Relaxed crystal structures

V2O3F3 (P1), relaxed in r2SCAN:
{"group": "P1", "cell": {"a": 5.199, "b": 5.272, "c": 5.24, "alpha": 59.47, "beta": 87.03, "gamma": 59.18}, "sites": [["V", "1a", 0, 0, 0], ["V", "1a", 0.4887, 0.9927, 0.5196], ["O", "1a", 0.1553, 0.0124, 0.2454], ["O", "1a", 0.2204, 0.0506, 0.7326], ["O", "1a", 0.757, 0.9623, 0.694], ["F", "1a", 0.2614, 0.4872, 0.1927], ["F", "1a", 0.6533, 0.4892, 0.7451], ["F", "1a", 0.7055, 0.9131, 0.2196]]}

Li2VF4 (Imma), relaxed in r2SCAN:
{"group": "Imma", "cell": {"a": 5.904, "b": 5.842, "c": 8.527}, "sites": [["Li", "4c", 0.25, 0.25, 0.25], ["Li", "4e", 0, 0.25, 0.6318], ["V", "4a", 0, 0, 0], ["F", "8h", 0, 0.014, 0.2402], ["F", "8i", 0.2499, 0.25, 0.0088]]}

LiVF4 (P21/c), relaxed in r2SCAN:
{"group": "P2_1/c", "cell": {"a": 5.469, "b": 4.658, "c": 5.565, "beta": 113.68}, "sites": [["Li", "2a", 0, 0, 0], ["V", "2d", 0.5, 0, 0.5], ["F", "4e", 0.1658, 0.1845, 0.3629], ["F", "4e", 0.3591, 0.7021, 0.6518]]}

MgVF5 (C2/c), relaxed in r2SCAN:
{"group": "C2/c", "cell": {"a": 8.48, "b": 6.085, "c": 7.402, "beta": 116.54}, "sites": [["Mg", "4e", 0, 0.4687, 0.25], ["V", "4a", 0, 0, 0], ["F", "4e", 0, 0.1295, 0.25], ["F", "8f", 0.0217, 0.304, 0.9511], ["F", "8f", 0.2475, 0.0355, 0.6361]]}

LiVF5 (C2/c), relaxed in r2SCAN:
{"group": "C2/c", "cell": {"a": 8.193, "b": 6.342, "c": 7.428, "beta": 117.47}, "sites": [["Li", "4e", 0, 0.4688, 0.25], ["V", "4a", 0, 0, 0], ["F", "4e", 0, 0.9216, 0.25], ["F", "8f", 0.0261, 0.2811, 0.4591], ["F", "8f", 0.2431, 0.0369, 0.1315]]}

V2OF5 (P1), relaxed in r2SCAN:
{"group": "P1", "cell": {"a": 5.088, "b": 5.123, "c": 5.277, "alpha": 91.03, "beta": 118.22, "gamma": 119.11}, "sites": [["V", "1a", 0, 0, 0], ["V", "1a", 0.0053, 0.481, 0.4744], ["O", "1a", 0.0634, 0.3195, 0.2465], ["F", "1a", 0.1046, 0.2453, 0.7539], ["F", "1a", 0.4903, 0.1387, 0.2534], ["F", "1a", 0.4985, 0.8433, 0.7382], ["F", "1a", 0.8886, 0.7387, 0.2386], ["F", "1a", 0.9076, 0.6439, 0.7386]]}

LiV2F7 (C2/c), relaxed in r2SCAN:
{"group": "C2/c", "cell": {"a": 17.101, "b": 4.775, "c": 5.48, "beta": 92}, "sites": [["Li", "4c", 0.25, 0.25, 0], ["V", "8f", 0.1058, 0.2444, 0.294], ["F", "4e", 0, 0.389, 0.25], ["F", "8f", 0.0734, 0.0681, 0.5996], ["F", "8f", 0.1401, 0.4344, 0.987], ["F", "8f", 0.2065, 0.0907, 0.3069]]}

Li4V2F9 (P-3c1), relaxed in r2SCAN:
{"group": "P-3c1", "cell": {"a": 5.041, "c": 13.653}, "sites": [["Li", "4d", "1/3", "2/3", 0.0182], ["Li", "4d", "1/3", "2/3", 0.3241], ["V", "4c", 0, 0, 0.1526], ["F", "6f", 0.3133, 0, 0.25], ["F", "12g", 0.0229, 0.3519, 0.9158]]}

Li2VF6 (P42/mnm), relaxed in r2SCAN:
{"group": "P4_2/mnm", "cell": {"a": 4.57, "c": 8.909}, "sites": [["Li", "4e", 0, 0, 0.332], ["V", "2a", 0, 0, 0], ["F", "4f", 0.2805, 0.2805, 0], ["F", "8j", 0.3052, 0.3052, 0.3453]]}

LiVF3 (R3c), relaxed in r2SCAN:
{"group": "R3c", "cell": {"a": 5.156, "c": 14.069}, "sites": [["Li", "6a", 0, 0, 0], ["V", "6a", 0, 0, 0.2066], ["F", "18b", 0.0068, 0.3156, 0.1137]]}
